Relaxed structures: P-4m2 Ga2AsP(100) [zincblende (110)] on F-43m BAs(110)

3 cells of Ga2AsP(100) on 4 of BAs(110), with [011] along [1-10]; the film is strained by −0.2% and −0.7% in the plane and +0.4% along its normal. The learned potential PET-MAD placed the film on the substrate, for up to three pairs of terminations. DFT then relaxed up to 6 Å on each side of the interface, with the rest of the substrate held and the rest of the film rigid, and the same atoms of each slab alone.

The strained slab of P-4m2 Ga2AsP(100) [zincblende (110)] alone (18 As, 36 Ga and 18 P atoms), relaxed in r2SCAN+rVV10:
72
Lattice="6.7606 0 0 0 9.5609 0 0 0 35.84" pbc="T T F"
P 2.74 0.282 6.896
P 4.993 3.469 6.896
P 0.486 6.656 6.896
Ga 2.938 2.532 7.443
Ga 5.191 5.719 7.444
Ga 0.684 8.906 7.443
As 5.968 0.39 9.019
Ga 5.921 2.813 8.976
As 1.461 3.577 9.019
Ga 1.414 6 8.976
As 3.714 6.764 9.02
Ga 3.668 9.187 8.976
P 2.608 0.376 10.981
Ga 2.639 2.745 10.996
P 4.861 3.563 10.981
Ga 4.892 5.932 10.996
P 0.354 6.75 10.981
Ga 0.385 9.119 10.996
As 5.974 0.383 12.95
Ga 5.933 2.799 12.949
As 1.467 3.569 12.95
Ga 1.426 5.986 12.949
As 3.72 6.756 12.95
Ga 3.679 9.173 12.949
P 2.602 0.394 14.913
Ga 2.636 2.766 14.914
P 4.856 3.581 14.913
Ga 4.889 5.953 14.914
P 0.349 6.768 14.913
Ga 0.382 9.139 14.914
As 5.974 0.383 16.879
Ga 5.933 2.799 16.878
As 1.467 3.569 16.879
Ga 1.426 5.986 16.878
As 3.72 6.756 16.879
Ga 3.679 9.173 16.878
P 2.602 0.394 18.842
Ga 2.636 2.766 18.843
P 4.856 3.581 18.842
Ga 4.889 5.953 18.843
P 0.349 6.768 18.842
Ga 0.382 9.139 18.843
As 5.974 0.383 20.808
Ga 5.933 2.799 20.807
As 1.467 3.569 20.808
Ga 1.426 5.986 20.807
As 3.72 6.756 20.808
Ga 3.679 9.173 20.807
P 2.602 0.394 22.771
Ga 2.636 2.766 22.772
P 4.856 3.581 22.771
Ga 4.889 5.953 22.772
P 0.349 6.768 22.771
Ga 0.382 9.139 22.772
Ga 5.961 2.8 24.705
Ga 1.454 5.987 24.705
Ga 3.707 9.174 24.705
As 6.011 0.373 24.765
As 1.504 3.561 24.765
As 3.758 6.747 24.765
P 2.605 0.39 26.662
P 4.858 3.577 26.662
P 0.351 6.764 26.662
Ga 2.635 2.761 26.808
Ga 4.888 5.948 26.808
Ga 0.381 9.134 26.808
Ga 6.286 2.564 28.205
Ga 1.779 5.751 28.205
Ga 4.033 8.938 28.205
As 6.124 0.287 28.942
As 1.617 3.474 28.942
As 3.871 6.661 28.942

The interface (74 As, 56 B, 36 Ga and 18 P atoms), relaxed in r2SCAN+rVV10:
184
Lattice="6.7606 0 0 0 9.5609 0 0 0 60.48" pbc="T T F"
As 3.377 1.116 7.359
As 6.757 1.116 7.359
As 3.377 5.897 7.359
As 6.757 5.897 7.359
B 1.687 2.119 7.886
B 5.068 2.119 7.886
B 1.687 6.899 7.886
B 5.068 6.899 7.886
As 1.69 3.611 9.201
As 5.07 3.611 9.201
B 3.379 4.776 9.185
B 6.76 4.776 9.185
As 1.69 8.392 9.201
As 5.07 8.392 9.201
B 3.379 9.556 9.185
B 6.76 9.556 9.185
As 0.003 1.188 10.887
As 3.383 1.188 10.887
B 1.693 2.383 10.903
B 5.073 2.383 10.903
As 0.003 5.969 10.887
As 3.383 5.969 10.887
B 1.693 7.164 10.903
B 5.073 7.164 10.903
B 0 0 12.579
B 3.38 0 12.579
As 1.69 3.585 12.579
As 5.07 3.585 12.579
B 0 4.78 12.579
B 3.38 4.78 12.579
As 1.69 8.366 12.579
As 5.07 8.366 12.579
As 0 1.195 14.269
As 3.38 1.195 14.269
B 1.69 2.39 14.269
B 5.07 2.39 14.269
As 0 5.976 14.269
As 3.38 5.976 14.269
B 1.69 7.171 14.269
B 5.07 7.171 14.269
B 0 0 15.959
B 3.38 0 15.959
As 1.69 3.585 15.959
As 5.07 3.585 15.959
B 0 4.78 15.959
B 3.38 4.78 15.959
As 1.69 8.366 15.959
As 5.07 8.366 15.959
As 0 1.195 17.649
As 3.38 1.195 17.649
B 1.69 2.39 17.649
B 5.07 2.39 17.649
As 0 5.976 17.649
As 3.38 5.976 17.649
B 1.69 7.171 17.649
B 5.07 7.171 17.649
B 0 0 19.339
B 3.38 0 19.339
As 1.69 3.585 19.339
As 5.07 3.585 19.339
B 0 4.78 19.339
B 3.38 4.78 19.339
As 1.69 8.366 19.339
As 5.07 8.366 19.339
As 0 1.195 21.029
As 3.38 1.195 21.029
B 1.69 2.39 21.029
B 5.07 2.39 21.029
As 0 5.976 21.029
As 3.38 5.976 21.029
B 1.69 7.171 21.029
B 5.07 7.171 21.029
B 0 0 22.72
B 3.38 0 22.72
As 1.69 3.585 22.72
As 5.07 3.585 22.72
B 0 4.78 22.72
B 3.38 4.78 22.72
As 1.69 8.366 22.72
As 5.07 8.366 22.72
As 0 1.195 24.41
As 3.38 1.195 24.41
B 1.69 2.39 24.41
B 5.07 2.39 24.41
As 0 5.976 24.41
As 3.38 5.976 24.41
B 1.69 7.171 24.41
B 5.07 7.171 24.41
As 1.707 3.624 26.082
As 5.074 3.625 26.069
B 0.009 4.806 26.126
B 3.392 4.821 26.117
As 1.672 8.326 26.118
As 5.064 8.344 26.115
B 3.36 9.517 26.076
B 6.755 9.534 26.07
B 5.046 2.337 27.645
As 0.021 1.233 27.673
As 3.381 1.199 27.692
B 1.675 2.421 27.716
As 6.719 5.947 27.892
As 3.393 5.973 27.874
B 1.706 7.134 27.877
B 5.104 7.204 27.866
B 0.195 0.219 29.398
As 4.858 3.364 29.365
As 1.86 8.551 29.414
B 3.608 0.132 29.453
As 1.516 3.502 29.478
B 3.233 4.649 29.462
B 6.561 4.603 29.531
As 5.282 8.529 29.501
Ga 1.022 1.504 30.983
As 3.715 1.555 31.005
Ga 3.717 5.116 31.402
As 6.151 5.306 31.441
Ga 6.044 7.662 31.655
As 1.54 8.497 31.786
Ga 4.908 1.109 33.184
P 0.349 1.975 33.242
Ga 0.436 4.298 33.357
P 2.676 5.039 33.46
Ga 2.74 7.37 33.5
P 4.87 8.327 33.512
Ga 1.46 1.205 35.24
As 3.787 1.9 35.238
As 6.054 5.131 35.32
As 1.521 8.336 35.349
Ga 3.795 4.298 35.378
Ga 6.02 7.541 35.377
Ga 4.946 1.115 37.279
P 0.405 1.931 37.278
Ga 0.439 4.302 37.279
P 2.659 5.117 37.278
Ga 2.692 7.489 37.279
P 4.912 8.305 37.278
Ga 1.482 1.148 39.242
As 3.777 1.919 39.243
Ga 3.736 4.335 39.242
As 6.03 5.106 39.243
Ga 5.989 7.522 39.242
As 1.523 8.293 39.243
Ga 4.946 1.115 41.208
P 0.405 1.931 41.207
Ga 0.439 4.302 41.208
P 2.659 5.117 41.207
Ga 2.692 7.489 41.208
P 4.912 8.305 41.207
Ga 1.482 1.148 43.171
As 3.777 1.919 43.172
Ga 3.736 4.335 43.171
As 6.03 5.106 43.172
Ga 5.989 7.522 43.171
As 1.523 8.293 43.172
Ga 4.946 1.115 45.137
P 0.405 1.931 45.136
Ga 0.439 4.302 45.137
P 2.659 5.117 45.136
Ga 2.692 7.489 45.137
P 4.912 8.305 45.136
Ga 1.482 1.148 47.101
As 3.777 1.919 47.102
Ga 3.736 4.335 47.101
As 6.03 5.106 47.102
Ga 5.989 7.522 47.101
As 1.523 8.293 47.102
Ga 4.951 1.093 49.052
P 0.415 1.909 49.065
Ga 0.444 4.28 49.052
P 2.668 5.096 49.065
Ga 2.697 7.467 49.052
P 4.922 8.283 49.065
As 3.773 1.923 51.027
As 6.026 5.11 51.027
As 1.519 8.297 51.027
Ga 1.477 1.158 51.072
Ga 3.731 4.345 51.072
Ga 5.984 7.532 51.072
Ga 5.243 0.881 52.611
Ga 0.736 4.068 52.611
Ga 2.99 7.255 52.611
P 0.538 1.818 53.154
P 2.791 5.005 53.154
P 5.045 8.192 53.154

The strained slab of P-4m2 Ga2AsP(100) [zincblende (110)] alone (18 As, 36 Ga and 18 P atoms), relaxed in r2SCAN+rVV10:
72
Lattice="6.7606 0 0 0 9.5609 0 0 0 35.84" pbc="T T F"
As 3.921 1.845 6.897
As 6.175 5.032 6.898
As 1.669 8.219 6.897
Ga 1.828 0.935 7.632
Ga 4.082 4.122 7.632
Ga 6.336 7.309 7.632
Ga 4.936 1.133 9.031
Ga 0.43 4.319 9.032
Ga 2.683 7.506 9.031
P 0.4 1.949 9.174
P 2.654 5.136 9.174
P 4.907 8.323 9.173
Ga 1.5 1.174 11.132
As 3.804 1.934 11.075
Ga 3.754 4.361 11.133
As 6.058 5.122 11.074
Ga 6.006 7.548 11.132
As 1.551 8.308 11.074
Ga 4.938 1.139 13.068
P 0.397 1.954 13.066
Ga 0.43 4.326 13.068
P 2.651 5.141 13.066
Ga 2.684 7.513 13.068
P 4.904 8.328 13.066
Ga 1.474 1.172 15.031
As 3.769 1.942 15.032
Ga 3.727 4.359 15.031
As 6.022 5.13 15.032
Ga 5.981 7.546 15.031
As 1.515 8.316 15.032
Ga 4.938 1.139 16.997
P 0.397 1.954 16.996
Ga 0.43 4.326 16.997
P 2.651 5.141 16.996
Ga 2.684 7.513 16.997
P 4.904 8.328 16.996
Ga 1.474 1.172 18.96
As 3.769 1.942 18.962
Ga 3.727 4.359 18.96
As 6.022 5.13 18.962
Ga 5.981 7.546 18.96
As 1.515 8.316 18.962
Ga 4.938 1.139 20.926
P 0.397 1.954 20.925
Ga 0.43 4.326 20.926
P 2.651 5.141 20.925
Ga 2.684 7.513 20.926
P 4.904 8.328 20.925
Ga 1.474 1.172 22.89
As 3.769 1.942 22.891
Ga 3.727 4.359 22.89
As 6.022 5.13 22.891
Ga 5.981 7.546 22.89
As 1.515 8.316 22.891
Ga 4.942 1.117 24.841
Ga 0.435 4.304 24.841
Ga 2.689 7.49 24.841
P 0.406 1.933 24.854
P 2.66 5.12 24.854
P 4.914 8.306 24.854
As 3.765 1.947 26.816
As 6.018 5.134 26.816
As 1.511 8.321 26.816
Ga 1.469 1.181 26.861
Ga 3.723 4.368 26.861
Ga 5.976 7.555 26.861
Ga 5.235 0.904 28.4
Ga 0.728 4.091 28.4
Ga 2.982 7.278 28.4
P 0.53 1.842 28.943
P 2.783 5.029 28.943
P 5.037 8.216 28.943
